Relaxed surfaces of PtSn2Sr3O9 (P21/c)

Miller indices refer to the conventional cell with roughly a = 13.9 Å, b = 5.7 Å, c = 9.9 Å, beta = 90.1°. A slab's termination, or an adsorbate's site, needn't be the most stable one. Unless it was free, the lattice is the bulk crystal's, which may come from another functional.

A (101) slab (36 O, 4 Pt, 8 Sn and 12 Sr atoms), relaxed in r2SCAN with the first 12 atoms held:
60
Lattice="5.6812 0 0 0 17.064 0 0 0 23.4625" pbc="T T F"
Sr 0.173 2.84 10.443
O 2.751 3.264 10.445
Sr 3.038 11.438 10.444
Sr 2.987 0.045 10.466
O 5.592 5.291 10.486
Sr 3.014 5.715 10.489
Sr 0.146 8.51 10.466
O 2.778 8.918 10.477
O 5.617 10.985 10.453
Sr 0.197 14.181 10.487
O 2.776 14.634 10.478
O 5.619 16.701 10.455
O 0.077 11.738 6.451
O 2.958 13.853 6.46
Sr 2.626 11.491 6.619
Sr 5.517 14.081 6.634
O 1.306 9.741 8.04
O 4.193 15.892 8.115
O 1.136 3.967 8.184
O 3.947 4.579 8.208
O 3.995 10.211 8.199
O 1.189 15.547 8.176
Pt 0.017 11.359 8.4
Sn 2.851 14.341 8.383
Sn 0.012 0.099 8.507
Pt 2.834 2.945 8.513
Sn 0.017 5.633 8.513
Sn 2.86 8.538 8.511
O 1.558 6.96 8.735
O 4.421 7.25 8.692
O 1.575 12.638 8.726
O 4.481 12.965 8.769
O 1.571 1.347 8.865
O 4.375 1.637 8.876
O 4.42 1.577 12.242
O 1.594 6.867 12.225
O 4.477 7.245 12.231
O 1.665 12.659 12.23
O 4.456 13.055 12.243
O 1.579 1.277 12.263
Sn 0.023 17.038 12.422
Sn 2.875 2.836 12.452
Sn 2.824 8.543 12.506
Sn 0 11.376 12.467
Pt 0.012 5.639 12.55
Pt 2.868 14.28 12.561
O 1.193 9.731 12.677
O 4.05 10.156 12.679
O 3.985 4.514 12.782
O 1.157 15.392 12.793
O 1.33 4.058 12.902
O 4.166 15.868 12.995
Sr 2.624 5.851 14.337
Sr 5.506 8.489 14.326
Sr 2.678 11.458 14.303
Sr 5.479 14.065 14.343
O 0.091 6.091 14.495
O 2.909 8.293 14.512
O 0.081 11.598 14.484
O 2.927 13.828 14.508

A (101) slab (36 O, 4 Pt, 8 Sn and 12 Sr atoms), relaxed in r2SCAN with the first 22 atoms held:
60
Lattice="5.6812 0 0 0 17.064 0 0 0 23.4625" pbc="T T F"
O 0.077 11.738 6.451
O 2.958 13.853 6.46
Sr 2.626 11.491 6.619
Sr 5.517 14.081 6.634
O 1.306 9.741 8.04
O 4.193 15.892 8.115
O 1.136 3.967 8.184
O 3.947 4.579 8.208
O 3.995 10.211 8.199
O 1.189 15.547 8.176
Pt 0.017 11.359 8.4
Sn 2.851 14.341 8.383
Sn 0.012 0.099 8.507
Pt 2.834 2.945 8.513
Sn 0.017 5.633 8.513
Sn 2.86 8.538 8.511
O 1.558 6.96 8.735
O 4.421 7.25 8.692
O 1.575 12.638 8.726
O 4.481 12.965 8.769
O 1.571 1.347 8.865
O 4.375 1.637 8.876
Sr 2.974 0.022 10.438
O 2.757 3.303 10.43
Sr 0.136 8.536 10.404
Sr 3.043 11.477 10.409
O 2.797 14.657 10.411
Sr 0.138 2.863 10.474
O 5.618 5.285 10.507
Sr 3.029 5.779 10.459
O 2.81 8.82 10.507
O 5.64 11.005 10.481
Sr 0.222 14.141 10.461
O 5.612 16.696 10.475
O 1.571 1.282 12.241
O 4.406 1.579 12.241
O 4.507 7.258 12.232
O 1.674 12.667 12.205
O 4.462 13.057 12.226
O 1.61 6.851 12.261
Sn 2.864 2.843 12.436
Sn 0.02 17.044 12.424
Sn 2.833 8.533 12.533
Sn 0.004 11.374 12.483
Pt 2.876 14.289 12.536
Pt 0.017 5.637 12.564
O 1.206 9.734 12.689
O 4.051 10.16 12.689
O 3.979 4.518 12.767
O 1.168 15.394 12.771
O 1.312 4.038 12.925
O 4.177 15.863 13.014
Sr 5.523 8.469 14.324
Sr 2.684 11.464 14.297
Sr 5.496 14.079 14.328
Sr 2.628 5.829 14.352
O 0.085 6.079 14.512
O 2.924 8.278 14.531
O 0.094 11.62 14.491
O 2.92 13.839 14.473

A (101) slab with OH added as an adsorbate (1 H, 37 O, 4 Pt, 8 Sn and 12 Sr atoms, net moment 1 μB), relaxed in r2SCAN with the first 26 atoms held:
62
Lattice="5.6812 0 0 0 17.064 0 0 0 23.4625" pbc="T T F"
O 0.091 6.091 6.468
O 2.909 8.293 6.451
O 0.081 11.598 6.478
O 2.927 13.828 6.455
Sr 2.624 5.851 6.625
Sr 5.506 8.489 6.636
Sr 5.479 14.065 6.62
Sr 2.678 11.458 6.659
O 4.166 15.868 7.967
O 1.33 4.058 8.061
O 3.985 4.514 8.18
O 1.157 15.392 8.169
O 1.193 9.731 8.285
O 4.05 10.156 8.283
Pt 0.012 5.639 8.412
Pt 2.868 14.28 8.402
Sn 2.875 2.836 8.51
Sn 2.824 8.543 8.456
Sn 0 11.376 8.496
Sn 0.023 17.038 8.541
O 1.579 1.277 8.7
O 4.42 1.577 8.72
O 1.594 6.867 8.737
O 4.477 7.245 8.731
O 1.665 12.659 8.733
O 4.456 13.055 8.72
O 5.637 5.297 10.442
Sr 2.976 0.031 10.468
Sr 0.152 2.866 10.467
O 2.757 3.232 10.485
Sr 2.998 5.692 10.486
O 2.822 8.828 10.461
O 5.66 11.025 10.502
Sr 0.211 14.127 10.521
O 5.618 16.656 10.489
Sr 0.122 8.509 10.569
Sr 3.018 11.487 10.575
O 2.801 14.633 10.575
O 1.567 1.331 12.059
O 4.368 1.596 12.05
O 1.547 6.951 12.253
O 4.433 7.208 12.312
O 1.561 12.645 12.289
O 4.465 12.921 12.251
Sn 0.01 0.097 12.445
Sn 0.026 5.584 12.439
Sn 2.872 8.493 12.432
Pt 2.833 2.871 12.491
O 3.948 4.519 12.596
Pt 0.026 11.344 12.565
Sn 2.853 14.386 12.636
O 4.025 10.165 12.723
O 1.112 3.933 12.764
O 1.187 15.548 12.834
O 1.354 9.762 12.858
O 4.238 15.858 12.917
Sr 2.682 11.476 14.313
O 2.811 2.51 14.384
Sr 5.532 14.089 14.36
O 0.061 11.693 14.496
O 2.961 13.828 14.537
H 2.046 3.032 14.675

A (101) slab with O added as an adsorbate (37 O, 4 Pt, 8 Sn and 12 Sr atoms), relaxed in r2SCAN with the first 26 atoms held:
61
Lattice="5.6812 0 0 0 17.064 0 0 0 23.4625" pbc="T T F"
O 0.091 6.091 6.468
O 2.909 8.293 6.451
O 0.081 11.598 6.478
O 2.927 13.828 6.455
Sr 2.624 5.851 6.625
Sr 5.506 8.489 6.636
Sr 5.479 14.065 6.62
Sr 2.678 11.458 6.659
O 4.166 15.868 7.967
O 1.33 4.058 8.061
O 3.985 4.514 8.18
O 1.157 15.392 8.169
O 1.193 9.731 8.285
O 4.05 10.156 8.283
Pt 0.012 5.639 8.412
Pt 2.868 14.28 8.402
Sn 2.875 2.836 8.51
Sn 2.824 8.543 8.456
Sn 0 11.376 8.496
Sn 0.023 17.038 8.541
O 1.579 1.277 8.7
O 4.42 1.577 8.72
O 1.594 6.867 8.737
O 4.477 7.245 8.731
O 1.665 12.659 8.733
O 4.456 13.055 8.72
Sr 2.922 0.01 10.456
Sr 0.102 2.875 10.478
O 2.782 3.28 10.506
O 5.584 5.289 10.464
Sr 2.938 5.767 10.523
O 2.825 8.767 10.468
O 0.168 11.123 10.492
O 0.075 16.642 10.485
Sr 0.026 8.593 10.591
Sr 2.894 11.433 10.638
Sr 0.164 14.082 10.55
O 2.792 14.635 10.554
O 4.298 1.403 12.017
O 1.496 1.537 12.055
O 4.256 7.019 12.347
O 1.343 7.206 12.296
O 4.297 12.781 12.259
Sn 0.119 0.089 12.429
Pt 2.996 2.922 12.412
Sn 0.094 5.609 12.443
Sn 2.882 8.509 12.462
O 4.317 9.944 12.51
O 1.472 12.892 12.504
O 1.825 4.556 12.643
Pt 0.062 11.378 12.596
Sn 2.948 14.407 12.587
O 4.629 3.966 12.818
O 1.692 10.129 12.782
O 4.545 15.627 12.804
O 1.511 15.797 12.971
Sr 3.005 11.553 14.373
O 5.558 11.637 14.53
Sr 0.133 14.059 14.48
O 3.293 14.04 14.63
O 2.257 13.532 15.53

A (101) slab with O added as an adsorbate (37 O, 4 Pt, 8 Sn and 12 Sr atoms, net moment 2 μB), relaxed in r2SCAN with the first 26 atoms held:
61
Lattice="5.6812 0 0 0 17.064 0 0 0 23.4625" pbc="T T F"
O 0.091 6.091 6.468
O 2.909 8.293 6.451
O 0.081 11.598 6.478
O 2.927 13.828 6.455
Sr 2.624 5.851 6.625
Sr 5.506 8.489 6.636
Sr 5.479 14.065 6.62
Sr 2.678 11.458 6.659
O 4.166 15.868 7.967
O 1.33 4.058 8.061
O 3.985 4.514 8.18
O 1.157 15.392 8.169
O 1.193 9.731 8.285
O 4.05 10.156 8.283
Pt 0.012 5.639 8.412
Pt 2.868 14.28 8.402
Sn 2.875 2.836 8.51
Sn 2.824 8.543 8.456
Sn 0 11.376 8.496
Sn 0.023 17.038 8.541
O 1.579 1.277 8.7
O 4.42 1.577 8.72
O 1.594 6.867 8.737
O 4.477 7.245 8.731
O 1.665 12.659 8.733
O 4.456 13.055 8.72
Sr 0.153 2.87 10.436
O 5.612 5.287 10.443
Sr 2.976 0.01 10.451
O 2.783 3.201 10.518
Sr 2.998 5.698 10.484
O 2.82 8.824 10.465
O 5.652 11.032 10.495
Sr 0.22 14.106 10.521
O 5.616 16.655 10.489
Sr 0.119 8.528 10.568
Sr 3.025 11.488 10.579
O 2.799 14.634 10.578
O 4.378 1.61 12.038
O 1.57 1.315 12.058
O 1.548 6.945 12.26
O 4.421 7.204 12.307
O 1.57 12.643 12.292
O 4.47 12.94 12.252
Sn 0.009 0.075 12.443
Sn 0.026 5.597 12.423
Sn 2.867 8.503 12.439
Pt 2.846 2.854 12.519
O 1.151 3.934 12.629
O 3.958 4.521 12.615
Pt 0.024 11.349 12.572
Sn 2.855 14.371 12.642
O 4.014 10.174 12.732
O 1.178 15.537 12.839
O 1.335 9.747 12.863
O 4.209 15.889 12.927
O 2.914 2.464 14.265
Sr 2.66 11.472 14.336
Sr 5.527 14.071 14.382
O 0.075 11.699 14.517
O 2.961 13.832 14.547

A (101) slab with O2H added as an adsorbate (1 H, 38 O, 4 Pt, 8 Sn and 12 Sr atoms, net moment 1 μB), relaxed in r2SCAN with the first 26 atoms held:
63
Lattice="5.6812 0 0 0 17.064 0 0 0 23.4625" pbc="T T F"
O 0.091 6.091 6.468
O 2.909 8.293 6.451
O 0.081 11.598 6.478
O 2.927 13.828 6.455
Sr 2.624 5.851 6.625
Sr 5.506 8.489 6.636
Sr 5.479 14.065 6.62
Sr 2.678 11.458 6.659
O 4.166 15.868 7.967
O 1.33 4.058 8.061
O 3.985 4.514 8.18
O 1.157 15.392 8.169
O 1.193 9.731 8.285
O 4.05 10.156 8.283
Pt 0.012 5.639 8.412
Pt 2.868 14.28 8.402
Sn 2.875 2.836 8.51
Sn 2.824 8.543 8.456
Sn 0 11.376 8.496
Sn 0.023 17.038 8.541
O 1.579 1.277 8.7
O 4.42 1.577 8.72
O 1.594 6.867 8.737
O 4.477 7.245 8.731
O 1.665 12.659 8.733
O 4.456 13.055 8.72
Sr 2.973 0.015 10.448
O 5.617 5.304 10.439
Sr 0.157 2.878 10.453
O 2.748 3.236 10.5
Sr 3 5.699 10.496
O 2.821 8.827 10.463
O 5.662 11.03 10.502
Sr 0.218 14.111 10.521
O 5.615 16.636 10.486
Sr 0.123 8.509 10.57
Sr 3.021 11.487 10.579
O 2.805 14.627 10.581
O 4.365 1.587 12.003
O 1.575 1.309 12.058
O 1.547 6.954 12.259
O 4.434 7.206 12.316
O 1.565 12.647 12.3
O 4.465 12.925 12.262
Sn 0.011 0.091 12.435
Sn 0.032 5.578 12.434
Sn 2.875 8.493 12.435
Pt 2.854 2.859 12.472
O 3.96 4.521 12.617
Pt 0.029 11.343 12.572
Sn 2.858 14.388 12.643
O 1.132 3.928 12.681
O 4.03 10.164 12.723
O 1.187 15.545 12.838
O 1.362 9.765 12.867
O 4.234 15.874 12.944
Sr 2.689 11.478 14.311
O 2.847 2.505 14.371
Sr 5.543 14.074 14.353
O 0.067 11.687 14.509
O 2.959 13.836 14.549
O 4.18 2.303 14.827
H 4.026 2.313 15.783

A (101) slab with O2H added as an adsorbate (1 H, 38 O, 4 Pt, 8 Sn and 12 Sr atoms, net moment 1 μB), relaxed in r2SCAN with the first 26 atoms held:
63
Lattice="5.6812 0 0 0 17.064 0 0 0 23.4625" pbc="T T F"
O 0.091 6.091 6.468
O 2.909 8.293 6.451
O 0.081 11.598 6.478
O 2.927 13.828 6.455
Sr 2.624 5.851 6.625
Sr 5.506 8.489 6.636
Sr 5.479 14.065 6.62
Sr 2.678 11.458 6.659
O 4.166 15.868 7.967
O 1.33 4.058 8.061
O 3.985 4.514 8.18
O 1.157 15.392 8.169
O 1.193 9.731 8.285
O 4.05 10.156 8.283
Pt 0.012 5.639 8.412
Pt 2.868 14.28 8.402
Sn 2.875 2.836 8.51
Sn 2.824 8.543 8.456
Sn 0 11.376 8.496
Sn 0.023 17.038 8.541
O 1.579 1.277 8.7
O 4.42 1.577 8.72
O 1.594 6.867 8.737
O 4.477 7.245 8.731
O 1.665 12.659 8.733
O 4.456 13.055 8.72
Sr 0.155 2.891 10.445
O 5.619 5.304 10.444
Sr 2.986 17.058 10.402
O 2.747 3.264 10.502
Sr 3.007 5.724 10.502
O 2.823 8.818 10.469
O 5.647 11.042 10.497
Sr 0.232 14.075 10.514
O 5.598 16.608 10.482
Sr 0.12 8.518 10.583
Sr 3.028 11.475 10.586
O 2.796 14.637 10.592
O 4.384 1.591 12.012
O 1.607 1.247 12.064
O 1.542 6.945 12.275
O 4.426 7.207 12.319
O 1.581 12.636 12.293
O 4.473 12.973 12.269
Sn 0.006 0.063 12.418
Sn 0.025 5.571 12.439
Sn 2.868 8.499 12.449
Pt 2.844 2.835 12.453
O 3.956 4.516 12.617
Pt 0.021 11.359 12.578
O 1.127 3.895 12.666
O 4.007 10.186 12.736
Sn 2.839 14.373 12.651
O 1.33 9.755 12.851
O 1.116 15.5 12.856
O 4.097 16.015 12.983
H 3.177 0.556 13.774
O 2.926 2.407 14.34
Sr 2.646 11.47 14.341
Sr 5.497 14.065 14.425
O 0.076 11.707 14.528
O 3.077 1.063 14.625
O 2.953 13.843 14.558

A (101) slab (36 O, 4 Pt, 8 Sn and 12 Sr atoms), relaxed in r2SCAN with the first 26 atoms held:
60
Lattice="5.6812 0 0 0 17.064 0 0 0 23.4625" pbc="T T F"
O 0.091 6.091 6.468
O 2.909 8.293 6.451
O 0.081 11.598 6.478
O 2.927 13.828 6.455
Sr 2.624 5.851 6.625
Sr 5.506 8.489 6.636
Sr 5.479 14.065 6.62
Sr 2.678 11.458 6.659
O 4.166 15.868 7.967
O 1.33 4.058 8.061
O 3.985 4.514 8.18
O 1.157 15.392 8.169
O 1.193 9.731 8.285
O 4.05 10.156 8.283
Pt 0.012 5.639 8.412
Pt 2.868 14.28 8.402
Sn 2.875 2.836 8.51
Sn 2.824 8.543 8.456
Sn 0 11.376 8.496
Sn 0.023 17.038 8.541
O 1.579 1.277 8.7
O 4.42 1.577 8.72
O 1.594 6.867 8.737
O 4.477 7.245 8.731
O 1.665 12.659 8.733
O 4.456 13.055 8.72
Sr 0.14 2.873 10.456
O 2.751 3.311 10.511
O 5.609 5.283 10.458
Sr 3.023 5.783 10.51
O 2.826 8.812 10.467
O 5.649 11.047 10.493
Sr 0.218 14.104 10.524
O 5.606 16.646 10.48
Sr 2.968 17.06 10.479
Sr 0.121 8.552 10.588
Sr 3.024 11.502 10.589
O 2.795 14.629 10.578
O 1.555 1.35 12.037
O 4.36 1.628 12.027
O 1.546 6.963 12.266
O 4.429 7.234 12.313
O 1.564 12.665 12.302
O 4.462 12.957 12.26
Sn 0.004 0.107 12.421
Pt 2.824 2.931 12.421
Sn 0.019 5.605 12.445
Sn 2.867 8.523 12.453
Pt 0.021 11.367 12.579
Sn 2.855 14.39 12.648
O 3.945 4.565 12.74
O 4.01 10.193 12.738
O 1.132 3.947 12.784
O 1.186 15.573 12.831
O 1.332 9.765 12.851
O 4.207 15.913 12.917
Sr 2.657 11.497 14.34
Sr 5.538 14.084 14.366
O 0.077 11.718 14.53
O 2.956 13.863 14.557
